Relaxed structures: P63/mmc Mg(0001) on P4/mmm FeNi(101)

7 cells of Mg(0001) on 6 of FeNi(101), with [1-540] along [1-3-1]; the film is strained by +4.2% and +4.1% in the plane and −1.9% along its normal. The learned potential PET-MAD placed the film on the substrate, for up to three pairs of terminations. DFT then relaxed up to 6 Å on each side of the interface, with the rest of the substrate held and the rest of the film rigid, and the same atoms of each slab alone.

The interface (Fe36Mg35Ni36), relaxed in r2SCAN+rVV10:
107
Lattice="7.4938 4.3291 0 -7.4938 4.3291 0 0 0 35.84" pbc="T T F"
Fe -1.249 0.731 6.553
Fe 1.249 0.731 6.553
Ni -4.996 2.895 6.553
Ni -2.498 2.895 6.553
Ni 0 2.895 6.553
Ni 2.498 2.895 6.553
Ni 4.996 2.895 6.553
Fe -3.747 5.06 6.553
Fe -1.249 5.06 6.553
Fe 1.249 5.06 6.553
Fe 3.747 5.06 6.553
Ni 0 7.224 6.553
Ni 0 0.007 8.593
Fe -3.747 2.172 8.593
Fe -1.249 2.172 8.593
Fe 1.249 2.172 8.593
Fe 3.747 2.172 8.593
Ni -4.996 4.337 8.593
Ni -2.498 4.337 8.593
Ni 0 4.337 8.593
Ni 2.498 4.337 8.593
Ni 4.996 4.337 8.593
Fe -1.249 6.501 8.593
Fe 1.249 6.501 8.593
Ni -2.498 1.449 10.633
Ni 0 1.449 10.633
Ni 2.498 1.449 10.633
Fe -6.245 3.613 10.633
Fe -3.747 3.613 10.633
Fe -1.249 3.613 10.633
Fe 1.249 3.613 10.633
Fe 3.747 3.613 10.633
Fe 6.245 3.613 10.633
Ni -2.498 5.778 10.633
Ni 0 5.778 10.633
Ni 2.498 5.778 10.633
Ni -4.994 2.895 12.649
Fe -1.261 0.745 12.688
Fe 1.237 0.74 12.658
Ni -2.49 2.906 12.672
Ni -0.004 2.902 12.682
Ni 2.497 2.893 12.682
Ni 4.998 2.902 12.698
Fe -3.737 5.072 12.665
Fe -1.237 5.077 12.687
Fe 1.251 5.055 12.674
Fe 3.748 5.057 12.683
Ni -0.006 7.23 12.672
Ni -5.003 4.332 14.638
Fe 1.227 2.145 14.726
Ni -2.483 4.343 14.703
Ni 0.004 4.315 14.739
Ni 2.499 4.306 14.727
Ni 7.48 4.328 14.699
Fe -3.753 6.48 14.748
Fe 1.25 6.451 14.665
Fe 3.765 6.473 14.675
Fe -1.248 2.157 14.761
Ni 5 4.327 14.763
Fe -1.241 6.478 14.773
Fe -3.766 3.632 16.573
Fe 1.254 7.864 16.568
Ni -5.062 5.711 16.73
Ni 2.551 5.802 16.688
Ni -0.011 1.376 16.831
Ni -2.498 1.496 16.827
Fe -1.266 3.628 16.771
Fe 1.268 3.569 16.764
Fe 3.752 3.635 16.777
Ni 0.067 5.739 16.808
Ni -2.556 5.763 16.843
Fe -1.233 7.885 16.775
Mg 3.179 2.065 19.041
Mg 1.94 5.18 19.021
Mg -1.19 5.792 19.041
Mg -0.091 2.685 19.103
Mg -3.255 3.246 19.076
Mg -6.58 4.064 19.057
Mg 5.221 4.59 19.088
Mg 1.338 1.489 21.647
Mg 3.444 3.961 21.617
Mg 0.238 4.575 21.638
Mg -2.96 5.182 21.634
Mg 2.383 7.05 21.609
Mg -0.825 7.663 21.625
Mg -1.883 2.09 21.658
Mg 3.101 2.081 24.172
Mg -0.111 2.7 24.172
Mg -3.323 3.318 24.172
Mg -6.534 3.937 24.172
Mg 5.242 4.555 24.172
Mg 2.03 5.174 24.172
Mg -1.182 5.792 24.172
Mg 1.317 1.458 26.735
Mg -1.894 2.076 26.735
Mg 3.458 3.931 26.735
Mg 0.247 4.55 26.735
Mg -2.965 5.168 26.735
Mg 2.388 7.024 26.735
Mg -0.824 7.642 26.735
Mg 3.102 2.08 29.3
Mg -0.11 2.699 29.3
Mg -3.321 3.317 29.3
Mg -6.533 3.935 29.3
Mg 5.243 4.554 29.3
Mg 2.031 5.172 29.3
Mg -1.18 5.791 29.3

The strained slab of P63/mmc Mg(0001) alone (Mg35), relaxed in r2SCAN+rVV10:
35
Lattice="7.4938 4.3291 0 -7.4938 4.3291 0 0 0 24" pbc="T T F"
Mg 3.085 2.089 6.889
Mg -0.124 2.704 6.891
Mg -3.335 3.323 6.889
Mg -6.546 3.943 6.889
Mg 5.228 4.56 6.888
Mg 2.018 5.179 6.888
Mg -1.197 5.799 6.891
Mg 1.306 1.467 9.446
Mg -1.908 2.085 9.445
Mg 3.45 3.943 9.444
Mg 0.234 4.561 9.444
Mg -2.977 5.178 9.445
Mg 2.373 7.034 9.444
Mg -0.837 7.653 9.444
Mg 3.092 2.089 11.984
Mg -0.12 2.707 11.984
Mg -3.331 3.326 11.984
Mg -6.543 3.944 11.984
Mg 5.233 4.563 11.984
Mg 2.021 5.181 11.984
Mg -1.19 5.8 11.984
Mg 1.309 1.465 14.547
Mg -1.903 2.083 14.547
Mg 3.45 3.939 14.547
Mg 0.238 4.557 14.547
Mg -2.974 5.176 14.547
Mg 2.379 7.031 14.547
Mg -0.832 7.649 14.547
Mg 3.093 2.087 17.112
Mg -0.119 2.706 17.112
Mg -3.33 3.324 17.112
Mg -6.542 3.943 17.112
Mg 5.234 4.561 17.112
Mg 2.023 5.18 17.112
Mg -1.189 5.798 17.112
